Relaxed structures from a DFT study of hexafluoroacetylacetone (enol) adsorbed on dried amorphous SiO2, with strained, exposed Si and 1.4 free OH per nm²

They can include metastable forms and reference structures, such as a clean host or a free molecule. Learned potentials proposed many of the starting structures, and made any amorphous part.

A slab (C5F6H10O60Si29), relaxed in r2SCAN+rVV10 with the first 34 atoms held:
110
Lattice="12.0481 0 0 -0.1842 12.0409 0 0 0 31" pbc="T T F"
H 6.495 8.504 5
H 1.397 2.37 5.221
H 5.891 4.253 5.189
H 11.44 11.547 5.236
O 0.269 11.591 5.618
O 0.771 2.226 5.933
O 8.161 3.645 6.092
H 10.633 4.226 6.212
Si 6.606 3.958 6.436
Si 6.571 8.685 6.449
Si 0.771 0.764 6.654
O 7.192 10.182 6.744
H 2.94 4.14 6.884
Si 9.444 3.98 7.027
O 5.941 2.668 7.147
O 7.549 7.546 7.092
O 5.076 8.57 7.086
O 2.237 0.405 7.21
O 6.488 5.182 7.481
O 9.145 0.083 7.704
O 11.695 0.874 7.784
O 9.067 5.368 7.81
O 3.884 10.753 7.875
O 9.703 2.679 7.951
Si 7.654 6.183 7.968
Si 7.948 10.878 8
Si 3.326 0.06 8.346
Si 10.2 1.178 8.301
Si 4.285 9.267 8.312
O 8.806 9.659 8.647
O 2.967 8.441 8.835
O 6.863 11.426 9.101
O 5.329 9.28 9.562
O 2.308 11.819 9.685
Si 3.132 4.314 8.321
O 3.184 5.908 8.466
Si 5.38 2.478 8.629
O 4.462 1.159 8.659
O 4.484 3.748 9.014
O 1.942 3.593 9.125
O 6.697 2.484 9.543
O 7.356 6.394 9.548
Si 2.877 7.021 9.564
O 10.432 1.158 9.904
O 1.395 6.727 10.154
O 11.811 3.379 10.296
Si 9.086 9.461 10.257
Si 1.353 3.341 10.606
O 9.119 3.255 10.636
O 10.535 10.062 10.616
Si 7.734 2.429 10.746
O 4.078 7.104 10.66
Si 7.091 11.579 10.696
Si 10.567 2.505 10.822
O 8.973 7.943 10.794
O 8.143 0.872 10.966
Si 7.684 6.968 11.024
Si 5.013 8.413 10.952
Si 1.94 0.279 11.13
O 7.972 10.295 11.101
O 1.909 1.915 11.184
O 0.242 11.83 11.426
O 6.414 7.859 11.537
O 1.736 4.592 11.6
Si 1.142 6.121 11.642
O 5.825 11.777 11.705
Si 11.255 10.699 11.913
O 4.211 9.367 11.98
O 6.979 2.897 12.075
O 7.995 5.83 12.136
O 11.667 6.061 12.203
O 2.705 11.612 12.246
O 10.963 2.287 12.364
O 1.842 7.287 12.561
O 0.056 9.508 12.604
O 10.091 11.33 12.906
H 10.305 2.046 13.031
Si 3.446 10.372 12.997
Si 1.073 8.49 13.365
Si 5.946 11.899 13.352
Si 7.473 2.46 13.549
O 8.807 1.478 13.685
Si 8.262 5.488 13.721
O 7.411 11.224 13.704
Si 11.393 6.176 13.828
O 2.323 9.482 13.83
Si 8.887 11.903 13.827
O 4.644 11.085 13.895
O 6.267 1.394 13.965
O 9.797 5.951 14.039
O 7.945 3.908 14.138
O 0.02 7.622 14.305
H -0.055 4.126 14.549
O 0.175 5.057 14.647
O 7.249 6.308 14.675
H 7.364 7.258 14.75
O 11.455 1.569 15.012
F 2.465 0.269 15.314
F 1.892 2.361 15.344
F 9.48 8.857 15.4
O 9.348 11.591 15.382
C 0.145 0.757 15.527
C 1.607 1.166 15.838
C 10.409 10.96 15.86
C 11.661 11.446 15.94
C 10.037 9.585 16.391
H 0.379 10.824 16.384
F 11.082 8.917 16.869
F 1.805 1.187 17.167
F 9.124 9.697 17.364

A slab (C5F6H10O60Si29), relaxed in r2SCAN+rVV10 with the first 34 atoms held:
110
Lattice="12.0481 0 0 -0.1842 12.0409 0 0 0 31" pbc="T T F"
H 6.495 8.504 5
H 1.397 2.37 5.221
H 5.891 4.253 5.189
H 11.44 11.547 5.236
O 0.269 11.591 5.618
O 0.771 2.226 5.933
O 8.161 3.645 6.092
H 10.633 4.226 6.212
Si 6.606 3.958 6.436
Si 6.571 8.685 6.449
Si 0.771 0.764 6.654
O 7.192 10.182 6.744
H 2.94 4.14 6.884
Si 9.444 3.98 7.027
O 5.941 2.668 7.147
O 7.549 7.546 7.092
O 5.076 8.57 7.086
O 2.237 0.405 7.21
O 6.488 5.182 7.481
O 9.145 0.083 7.704
O 11.695 0.874 7.784
O 9.067 5.368 7.81
O 3.884 10.753 7.875
O 9.703 2.679 7.951
Si 7.654 6.183 7.968
Si 7.948 10.878 8
Si 3.326 0.06 8.346
Si 10.2 1.178 8.301
Si 4.285 9.267 8.312
O 8.806 9.659 8.647
O 2.967 8.441 8.835
O 6.863 11.426 9.101
O 5.329 9.28 9.562
O 2.308 11.819 9.685
Si 2.974 4.298 8.354
O 3.063 5.889 8.528
Si 5.339 2.508 8.634
O 4.484 1.143 8.651
O 4.328 3.697 9.007
O 1.735 3.654 9.203
O 7.393 6.407 9.549
O 6.588 2.656 9.65
Si 2.864 7.045 9.609
O 10.474 1.086 9.869
O 1.408 6.813 10.29
Si 9.109 9.53 10.279
O 9.169 3.251 10.545
O 4.096 7.123 10.671
O 10.522 10.175 10.73
Si 7.072 11.628 10.682
O 8.121 0.943 10.84
Si 7.734 2.52 10.756
Si 1.369 3.326 10.761
O 9.019 7.997 10.783
Si 10.457 2.305 10.922
O 11.81 3.171 10.889
Si 7.746 7.005 11.011
Si 5.056 8.419 10.959
O 7.951 10.34 11.085
Si 2.034 0.295 11.16
O 2.095 1.935 11.203
O 6.458 7.859 11.524
O 0.322 11.907 11.508
O 5.8 11.939 11.648
O 1.792 4.634 11.677
Si 1.211 6.173 11.769
O 4.322 9.388 12.015
Si 11.338 10.759 12.016
O 8.082 5.868 12.118
O 7.213 2.961 12.195
O 2.841 11.645 12.243
O 10.216 1.599 12.334
O 11.752 6.113 12.362
O 0.209 9.539 12.561
O 1.955 7.299 12.711
Si 3.618 10.445 13.02
Si 9.342 0.529 13.235
H 4.444 4.307 13.155
O 10.268 11.338 13.152
Si 6.267 0.087 13.284
O 3.934 3.466 13.33
O 7.705 11.732 13.311
Si 1.199 8.583 13.425
Si 8.274 5.707 13.745
O 4.825 5.854 13.728
Si 7.544 2.652 13.759
F 1.253 2.445 13.925
O 2.461 9.578 13.853
O 4.859 11.18 13.864
O 6.271 1.578 14.011
Si 11.415 6.344 13.961
O 9.819 6.096 14.119
H 6.472 6.869 14.193
O 8.836 1.759 14.251
O 7.828 4.185 14.271
C 3.206 3.69 14.39
O 0.099 7.774 14.379
O 7.38 6.802 14.517
F 2.972 1.368 14.692
C 4.075 5.892 14.714
C 2.307 2.522 14.761
O 0.115 5.236 14.891
H 11.697 4.404 15.007
F 4.77 8.14 15.049
C 3.209 4.842 15.116
C 4.107 7.137 15.621
F 2.862 7.548 15.909
F 1.823 2.66 16
H 2.556 4.957 15.965
F 4.713 6.835 16.778

A slab (C5F6H10O60Si29), relaxed in r2SCAN+rVV10 with the first 34 atoms held:
110
Lattice="12.0481 0 0 -0.1842 12.0409 0 0 0 31" pbc="T T F"
H 6.495 8.504 5
H 1.397 2.37 5.221
H 5.891 4.253 5.189
H 11.44 11.547 5.236
O 0.269 11.591 5.618
O 0.771 2.226 5.933
O 8.161 3.645 6.092
H 10.633 4.226 6.212
Si 6.606 3.958 6.436
Si 6.571 8.685 6.449
Si 0.771 0.764 6.654
O 7.192 10.182 6.744
H 2.94 4.14 6.884
Si 9.444 3.98 7.027
O 5.941 2.668 7.147
O 7.549 7.546 7.092
O 5.076 8.57 7.086
O 2.237 0.405 7.21
O 6.488 5.182 7.481
O 9.145 0.083 7.704
O 11.695 0.874 7.784
O 9.067 5.368 7.81
O 3.884 10.753 7.875
O 9.703 2.679 7.951
Si 7.654 6.183 7.968
Si 7.948 10.878 8
Si 3.326 0.06 8.346
Si 10.2 1.178 8.301
Si 4.285 9.267 8.312
O 8.806 9.659 8.647
O 2.967 8.441 8.835
O 6.863 11.426 9.101
O 5.329 9.28 9.562
O 2.308 11.819 9.685
Si 3.066 4.285 8.362
O 3.142 5.878 8.524
O 4.479 1.135 8.64
Si 5.38 2.456 8.632
O 4.432 3.691 9.029
O 1.84 3.62 9.204
O 7.367 6.402 9.546
O 6.699 2.371 9.574
Si 2.869 7.032 9.596
O 10.387 1.06 9.876
O 1.402 6.761 10.233
Si 9.114 9.485 10.253
O 9.151 3.199 10.599
O 10.557 10.1 10.594
O 11.818 3.177 10.735
Si 1.385 3.319 10.741
O 4.086 7.119 10.674
Si 7.045 11.563 10.705
Si 7.725 2.48 10.79
O 9 7.965 10.778
Si 10.496 2.294 10.927
Si 7.701 7.006 11.011
Si 5.024 8.425 10.96
O 7.969 10.307 11.076
Si 1.991 0.282 11.151
O 8.153 0.872 11.179
O 2.058 1.921 11.24
O 0.268 11.892 11.417
O 6.437 7.893 11.519
O 5.737 11.873 11.603
O 1.755 4.62 11.672
Si 1.157 6.155 11.726
Si 11.273 10.749 11.904
O 4.253 9.382 11.997
O 6.985 3.071 12.059
O 8.002 5.885 12.133
O 11.677 6.081 12.279
O 2.754 11.615 12.254
O 10.363 1.613 12.352
O 0.124 9.561 12.543
O 1.846 7.315 12.654
Si 9.151 0.555 12.923
O 10.052 11.308 12.87
Si 3.523 10.405 13.02
Si 6.165 0.037 13.265
Si 1.095 8.578 13.399
O 7.57 11.649 13.377
Si 7.312 2.699 13.617
Si 8.174 5.684 13.752
O 2.384 9.529 13.848
O 6.086 1.584 13.864
O 8.638 1.819 13.905
Si 11.347 6.285 13.885
O 4.759 11.146 13.855
O 9.748 6.036 14.075
O 7.628 4.189 14.217
O -0.031 7.746 14.315
F 0.953 0.809 14.476
O 7.244 6.691 14.6
H 11.803 4.312 14.849
O 0.102 5.206 14.788
H 7.553 7.587 14.754
O 11.805 10.502 15.322
H 10.575 9.401 15.361
C 0.154 0.809 15.544
F 11.407 1.894 15.47
F 6.966 9.564 15.466
O 9.596 9.268 15.553
C 11.203 11.54 15.606
C 9.116 10.428 15.911
C 9.826 11.592 15.973
H 9.527 0.476 16.243
C 7.653 10.343 16.313
F 7.074 11.545 16.347
F 0.911 0.928 16.64
F 7.558 9.799 17.534

A slab (C5F6H10O60Si29), relaxed in r2SCAN+rVV10 with the first 34 atoms held:
110
Lattice="12.0481 0 0 -0.1842 12.0409 0 0 0 31" pbc="T T F"
H 6.495 8.504 5
H 1.397 2.37 5.221
H 5.891 4.253 5.189
H 11.44 11.547 5.236
O 0.269 11.591 5.618
O 0.771 2.226 5.933
O 8.161 3.645 6.092
H 10.633 4.226 6.212
Si 6.606 3.958 6.436
Si 6.571 8.685 6.449
Si 0.771 0.764 6.654
O 7.192 10.182 6.744
H 2.94 4.14 6.884
Si 9.444 3.98 7.027
O 5.941 2.668 7.147
O 7.549 7.546 7.092
O 5.076 8.57 7.086
O 2.237 0.405 7.21
O 6.488 5.182 7.481
O 9.145 0.083 7.704
O 11.695 0.874 7.784
O 9.067 5.368 7.81
O 3.884 10.753 7.875
O 9.703 2.679 7.951
Si 7.654 6.183 7.968
Si 7.948 10.878 8
Si 3.326 0.06 8.346
Si 10.2 1.178 8.301
Si 4.285 9.267 8.312
O 8.806 9.659 8.647
O 2.967 8.441 8.835
O 6.863 11.426 9.101
O 5.329 9.28 9.562
O 2.308 11.819 9.685
Si 2.98 4.288 8.353
O 3.056 5.881 8.526
Si 5.342 2.505 8.633
O 4.482 1.143 8.651
O 4.338 3.699 9.006
O 1.746 3.619 9.191
O 6.598 2.634 9.64
O 7.394 6.403 9.553
Si 2.862 7.041 9.602
O 10.46 1.075 9.87
O 1.405 6.812 10.28
Si 9.107 9.521 10.277
O 9.168 3.241 10.548
O 4.096 7.118 10.663
O 10.524 10.161 10.723
Si 7.068 11.619 10.684
Si 7.731 2.516 10.761
Si 1.372 3.312 10.751
O 9.013 7.991 10.785
O 8.113 0.936 10.875
Si 10.457 2.296 10.923
O 11.812 3.158 10.873
Si 7.738 7.002 11.019
Si 5.051 8.415 10.953
O 7.953 10.335 11.084
Si 2.027 0.288 11.162
O 2.091 1.927 11.23
O 6.45 7.862 11.524
O 0.312 11.903 11.497
O 1.797 4.623 11.649
O 5.787 11.915 11.645
Si 1.218 6.157 11.754
O 4.304 9.381 12.004
Si 11.329 10.755 12.008
O 8.061 5.884 12.146
O 7.196 2.979 12.185
O 10.226 1.594 12.339
O 2.821 11.633 12.256
O 11.761 6.094 12.35
O 0.218 9.545 12.555
O 1.957 7.289 12.695
Si 3.61 10.431 13.017
O 10.249 11.329 13.134
Si 9.322 0.525 13.219
Si 6.257 0.074 13.28
F 4.824 5.424 13.278
O 7.69 11.713 13.321
Si 1.195 8.57 13.407
Si 7.513 2.659 13.747
Si 8.271 5.703 13.769
Si 11.423 6.323 13.947
O 2.468 9.547 13.862
O 4.851 11.159 13.867
O 6.241 1.574 13.98
O 9.84 6.042 14.104
O 8.805 1.758 14.225
F 3.038 4.656 14.244
O 7.812 4.182 14.274
C 4.184 5.303 14.444
O 0.093 7.767 14.36
H 6.533 6.999 14.526
O 7.48 6.81 14.611
O 0.161 5.253 14.891
O 4.87 7.525 14.946
H 11.79 4.398 15.012
C 3.973 6.679 15.103
F 4.948 4.553 15.26
H 2.03 6.144 15.946
C 2.821 6.878 15.907
H 4.339 8.707 15.977
C 2.732 8.043 16.616
O 3.628 8.991 16.621
F 0.894 9.444 16.98
F 0.672 7.361 17.545
C 1.531 8.378 17.484
F 1.922 8.679 18.728

A slab (C5F6H10O60Si29), relaxed in r2SCAN+rVV10 with the first 34 atoms held:
110
Lattice="12.0481 0 0 -0.1842 12.0409 0 0 0 31" pbc="T T F"
H 6.495 8.504 5
H 1.397 2.37 5.221
H 5.891 4.253 5.189
H 11.44 11.547 5.236
O 0.269 11.591 5.618
O 0.771 2.226 5.933
O 8.161 3.645 6.092
H 10.633 4.226 6.212
Si 6.606 3.958 6.436
Si 6.571 8.685 6.449
Si 0.771 0.764 6.654
O 7.192 10.182 6.744
H 2.94 4.14 6.884
Si 9.444 3.98 7.027
O 5.941 2.668 7.147
O 7.549 7.546 7.092
O 5.076 8.57 7.086
O 2.237 0.405 7.21
O 6.488 5.182 7.481
O 9.145 0.083 7.704
O 11.695 0.874 7.784
O 9.067 5.368 7.81
O 3.884 10.753 7.875
O 9.703 2.679 7.951
Si 7.654 6.183 7.968
Si 7.948 10.878 8
Si 3.326 0.06 8.346
Si 10.2 1.178 8.301
Si 4.285 9.267 8.312
O 8.806 9.659 8.647
O 2.967 8.441 8.835
O 6.863 11.426 9.101
O 5.329 9.28 9.562
O 2.308 11.819 9.685
Si 3.133 4.314 8.321
O 3.184 5.908 8.466
Si 5.38 2.478 8.629
O 4.462 1.159 8.659
O 4.484 3.748 9.014
O 1.942 3.593 9.125
O 6.698 2.484 9.542
O 7.356 6.395 9.548
Si 2.877 7.021 9.564
O 10.432 1.158 9.904
O 1.395 6.727 10.155
O 11.812 3.378 10.296
Si 9.087 9.462 10.257
Si 1.353 3.34 10.607
O 9.12 3.255 10.637
O 10.535 10.063 10.618
Si 7.734 2.43 10.746
O 4.078 7.104 10.66
Si 7.092 11.579 10.696
Si 10.568 2.505 10.823
O 8.973 7.943 10.793
O 8.143 0.873 10.965
Si 7.684 6.969 11.024
Si 5.013 8.413 10.952
Si 1.94 0.279 11.13
O 7.973 10.296 11.102
O 1.91 1.915 11.185
O 0.243 11.83 11.427
O 6.415 7.86 11.536
O 1.736 4.592 11.6
Si 1.142 6.121 11.643
O 5.827 11.776 11.706
Si 11.255 10.7 11.914
O 4.213 9.366 11.981
O 6.976 2.899 12.073
O 7.995 5.831 12.135
O 11.667 6.06 12.204
O 2.707 11.611 12.244
O 10.964 2.284 12.364
O 1.842 7.288 12.561
O 0.055 9.509 12.607
O 10.091 11.333 12.907
H 10.303 2.053 13.03
Si 3.447 10.372 12.997
Si 1.073 8.49 13.366
Si 5.947 11.899 13.353
Si 7.47 2.463 13.547
O 8.805 1.482 13.68
Si 8.261 5.49 13.721
O 7.413 11.226 13.709
Si 11.393 6.176 13.83
O 2.324 9.483 13.83
Si 8.887 11.908 13.827
O 4.644 11.085 13.896
O 6.266 1.395 13.964
O 9.796 5.953 14.039
O 7.942 3.91 14.137
O 0.021 7.621 14.306
H -0.063 4.125 14.559
O 0.172 5.056 14.649
O 7.248 6.311 14.674
H 7.361 7.261 14.746
O 11.438 1.625 15.025
F 2.457 0.342 15.252
F 1.874 2.431 15.32
F 9.518 8.882 15.412
O 9.356 11.609 15.382
C 0.141 0.814 15.524
C 1.607 1.228 15.806
C 10.427 10.996 15.861
C 11.673 11.5 15.938
C 10.077 9.617 16.397
H 0.399 10.889 16.38
F 11.135 8.962 16.865
F 1.837 1.236 17.13
F 9.172 9.72 17.379

A slab (C5F6H10O60Si29), relaxed in r2SCAN+rVV10 with the first 34 atoms held:
110
Lattice="12.0481 0 0 -0.1842 12.0409 0 0 0 31" pbc="T T F"
H 6.495 8.504 5
H 1.397 2.37 5.221
H 5.891 4.253 5.189
H 11.44 11.547 5.236
O 0.269 11.591 5.618
O 0.771 2.226 5.933
O 8.161 3.645 6.092
H 10.633 4.226 6.212
Si 6.606 3.958 6.436
Si 6.571 8.685 6.449
Si 0.771 0.764 6.654
O 7.192 10.182 6.744
H 2.94 4.14 6.884
Si 9.444 3.98 7.027
O 5.941 2.668 7.147
O 7.549 7.546 7.092
O 5.076 8.57 7.086
O 2.237 0.405 7.21
O 6.488 5.182 7.481
O 9.145 0.083 7.704
O 11.695 0.874 7.784
O 9.067 5.368 7.81
O 3.884 10.753 7.875
O 9.703 2.679 7.951
Si 7.654 6.183 7.968
Si 7.948 10.878 8
Si 3.326 0.06 8.346
Si 10.2 1.178 8.301
Si 4.285 9.267 8.312
O 8.806 9.659 8.647
O 2.967 8.441 8.835
O 6.863 11.426 9.101
O 5.329 9.28 9.562
O 2.308 11.819 9.685
Si 3.09 4.314 8.329
O 3.155 5.905 8.493
Si 5.373 2.485 8.63
O 4.472 1.152 8.661
O 4.434 3.726 9.015
O 1.866 3.627 9.129
O 6.691 2.544 9.549
O 7.345 6.404 9.545
Si 2.866 7.031 9.584
O 10.431 1.138 9.894
O 1.391 6.751 10.201
Si 9.082 9.462 10.258
O 11.801 3.359 10.482
Si 1.365 3.353 10.642
O 10.54 10.053 10.572
O 9.133 3.236 10.698
O 4.066 7.122 10.679
Si 7.089 11.577 10.721
Si 7.716 2.44 10.765
O 8.963 7.943 10.798
O 8.131 0.885 10.935
Si 10.549 2.434 10.86
Si 7.663 6.982 11.022
Si 4.997 8.435 10.965
Si 1.954 0.305 11.105
O 7.988 10.303 11.12
O 1.968 1.938 11.179
O 0.248 11.872 11.276
O 6.404 7.884 11.538
O 1.77 4.603 11.623
Si 1.15 6.119 11.682
Si 11.328 10.711 11.81
O 5.86 11.747 11.781
O 4.191 9.387 11.998
O 6.953 2.887 12.092
O 7.955 5.824 12.121
O 11.671 6.031 12.232
O 2.632 11.597 12.242
O 10.83 1.966 12.379
O 0.154 9.514 12.447
O 1.841 7.256 12.633
O 10.287 11.437 12.848
Si 3.384 10.38 13.006
Si 1.055 8.505 13.341
Si 10.203 0.893 13.41
Si 5.87 11.872 13.45
Si 7.443 2.436 13.57
O 8.739 1.463 13.724
Si 8.217 5.482 13.698
Si 11.345 6.227 13.84
O 2.285 9.482 13.855
H 7.245 10.138 13.914
O 4.477 11.161 13.928
O 6.236 1.386 13.99
F 1.498 1.723 14.018
O 9.766 5.898 14.032
O 7.137 11.081 14.053
O 7.883 3.915 14.158
O -0.092 7.722 14.243
O 7.222 6.46 14.519
O 11.034 1.048 14.832
H 11.957 4.293 14.822
O 0.17 5.214 14.752
C 0.045 0.403 15.303
C 1.279 1.288 15.272
H 7.163 6.371 15.471
O 9.665 10.577 15.524
F 2.375 0.666 15.697
C -0.104 11.207 15.832
F 1.085 2.378 16.038
C 10.759 10.371 15.994
H 0.839 10.855 16.221
F 10.124 8.154 16.612
F 0.139 8.704 17.002
C 10.927 9.16 16.953
F 10.592 9.557 18.196

A slab (C5F6H10O60Si29), relaxed in r2SCAN+rVV10 with the first 34 atoms held:
110
Lattice="12.0481 0 0 -0.1842 12.0409 0 0 0 31" pbc="T T F"
H 6.495 8.504 5
H 1.397 2.37 5.221
H 5.891 4.253 5.189
H 11.44 11.547 5.236
O 0.269 11.591 5.618
O 0.771 2.226 5.933
O 8.161 3.645 6.092
H 10.633 4.226 6.212
Si 6.606 3.958 6.436
Si 6.571 8.685 6.449
Si 0.771 0.764 6.654
O 7.192 10.182 6.744
H 2.94 4.14 6.884
Si 9.444 3.98 7.027
O 5.941 2.668 7.147
O 7.549 7.546 7.092
O 5.076 8.57 7.086
O 2.237 0.405 7.21
O 6.488 5.182 7.481
O 9.145 0.083 7.704
O 11.695 0.874 7.784
O 9.067 5.368 7.81
O 3.884 10.753 7.875
O 9.703 2.679 7.951
Si 7.654 6.183 7.968
Si 7.948 10.878 8
Si 3.326 0.06 8.346
Si 10.2 1.178 8.301
Si 4.285 9.267 8.312
O 8.806 9.659 8.647
O 2.967 8.441 8.835
O 6.863 11.426 9.101
O 5.329 9.28 9.562
O 2.308 11.819 9.685
Si 3.091 4.315 8.328
O 3.159 5.907 8.493
Si 5.373 2.484 8.63
O 4.472 1.152 8.661
O 4.434 3.725 9.016
O 1.866 3.633 9.129
O 6.692 2.541 9.545
O 7.345 6.404 9.545
Si 2.865 7.032 9.585
O 10.431 1.14 9.894
O 1.39 6.752 10.2
Si 9.08 9.462 10.259
O 11.8 3.364 10.475
Si 1.363 3.358 10.64
O 10.536 10.058 10.577
O 9.131 3.239 10.693
O 4.064 7.124 10.681
Si 7.089 11.577 10.721
Si 7.716 2.44 10.761
O 8.962 7.943 10.799
O 8.132 0.885 10.934
Si 10.548 2.439 10.856
Si 7.664 6.978 11.024
Si 4.998 8.436 10.965
Si 1.954 0.309 11.104
O 7.984 10.301 11.12
O 1.969 1.942 11.175
O 0.247 11.879 11.275
O 6.401 7.878 11.541
O 1.765 4.606 11.625
Si 1.145 6.124 11.681
Si 11.325 10.721 11.812
O 5.862 11.748 11.783
O 4.192 9.389 11.998
O 6.949 2.887 12.085
O 7.954 5.82 12.122
O 11.666 6.042 12.23
O 2.633 11.602 12.242
O 10.829 1.978 12.375
O 0.156 9.525 12.447
O 1.839 7.261 12.632
O 10.288 11.451 12.851
Si 3.385 10.384 13.004
Si 1.053 8.513 13.34
Si 10.205 0.909 13.412
Si 5.871 11.874 13.452
Si 7.436 2.44 13.564
O 8.739 1.48 13.722
Si 8.211 5.491 13.711
Si 11.334 6.243 13.837
O 2.288 9.485 13.853
O 4.479 11.161 13.928
O 6.231 1.391 13.986
F 1.492 1.78 13.995
O 9.752 5.934 14.021
H 7.241 10.145 13.973
O 7.142 11.095 14.062
O 7.848 3.926 14.155
O -0.094 7.732 14.24
O 7.296 6.467 14.623
O 0.149 5.222 14.748
O 11.036 1.078 14.829
H 11.917 4.309 14.842
H 6.482 6.122 14.991
C 0.061 0.453 15.297
C 1.281 1.356 15.255
O 9.709 10.601 15.535
F 2.388 0.755 15.683
C -0.068 11.261 15.833
F 1.074 2.451 16.008
C 10.807 10.409 16.002
H 0.882 10.924 16.221
F 10.19 8.197 16.652
F 0.216 8.751 16.974
C 10.999 9.203 16.963
F 10.707 9.609 18.214
